Relaxed surfaces of MoGeSb (P4/nmm)

Miller indices refer to the conventional cell with roughly a = 3.6 Å, c = 8.0 Å. A slab's termination, or an adsorbate's site, needn't be the most stable one. Unless it was free, the lattice is the bulk crystal's, which may come from another functional.

A (001) slab (2 Ge, 2 Mo and 2 Sb atoms), relaxed in RPBE:
6
Lattice="3.7715 0 0 0 3.7715 0 0 0 20.658" pbc="T T F"
Sb 2.829 2.829 7.186
Mo 0.943 0.943 8.44
Ge 2.829 0.943 10.329
Ge 0.943 2.829 10.329
Mo 2.829 2.829 12.218
Sb 0.943 0.943 13.472

A (001) slab with H added as an adsorbate (4 Ge, 1 H, 4 Mo and 4 Sb atoms), relaxed in RPBE with the first 8 atoms held:
13
Lattice="3.7715 3.7715 0 -3.7715 3.7715 0 0 0 20.658" pbc="T T F"
Sb -0.943 2.829 5.936
Sb 2.829 2.829 5.936
Mo 0.943 0.943 7.19
Mo 0.943 4.714 7.19
Ge -0.943 0.943 9.079
Ge -2.829 2.829 9.079
Ge 0.943 2.829 9.079
Ge -0.943 4.714 9.079
Mo -0.943 2.829 10.955
Mo 2.829 2.829 11.028
Sb 0.943 0.943 12.257
Sb 0.943 4.715 12.257
H -0.943 2.83 12.707

A (001) slab with H added as an adsorbate (4 Ge, 1 H, 4 Mo and 4 Sb atoms), relaxed in RPBE with the first 8 atoms held:
13
Lattice="3.7715 3.7715 0 -3.7715 3.7715 0 0 0 20.658" pbc="T T F"
Sb -0.943 2.829 5.936
Sb 2.829 2.829 5.936
Mo 0.943 0.943 7.19
Mo 0.943 4.714 7.19
Ge -0.943 0.943 9.079
Ge -2.829 2.829 9.079
Ge 0.943 2.829 9.079
Ge -0.943 4.714 9.079
Mo -0.943 2.828 10.982
Mo 2.829 2.829 10.982
Sb 0.943 0.943 12.187
Sb 0.944 4.715 12.344
H 0.942 0.942 13.917

A (001) slab with CH3 added as an adsorbate (1 C, 4 Ge, 3 H, 4 Mo and 4 Sb atoms), relaxed in RPBE with the first 8 atoms held:
16
Lattice="3.7715 3.7715 0 -3.7715 3.7715 0 0 0 20.658" pbc="T T F"
Sb -0.943 2.829 5.936
Sb 2.829 2.829 5.936
Mo 0.943 0.943 7.19
Mo 0.943 4.714 7.19
Ge -0.943 0.943 9.079
Ge -2.829 2.829 9.079
Ge 0.943 2.829 9.079
Ge -0.943 4.714 9.079
Mo -0.945 2.83 10.983
Mo -0.942 6.599 10.983
Sb 0.938 0.948 12.201
Sb 0.945 4.713 12.331
C 0.922 0.96 14.408
H -0.084 0.682 14.738
H 1.174 1.971 14.745
H -2.11 4.008 14.766
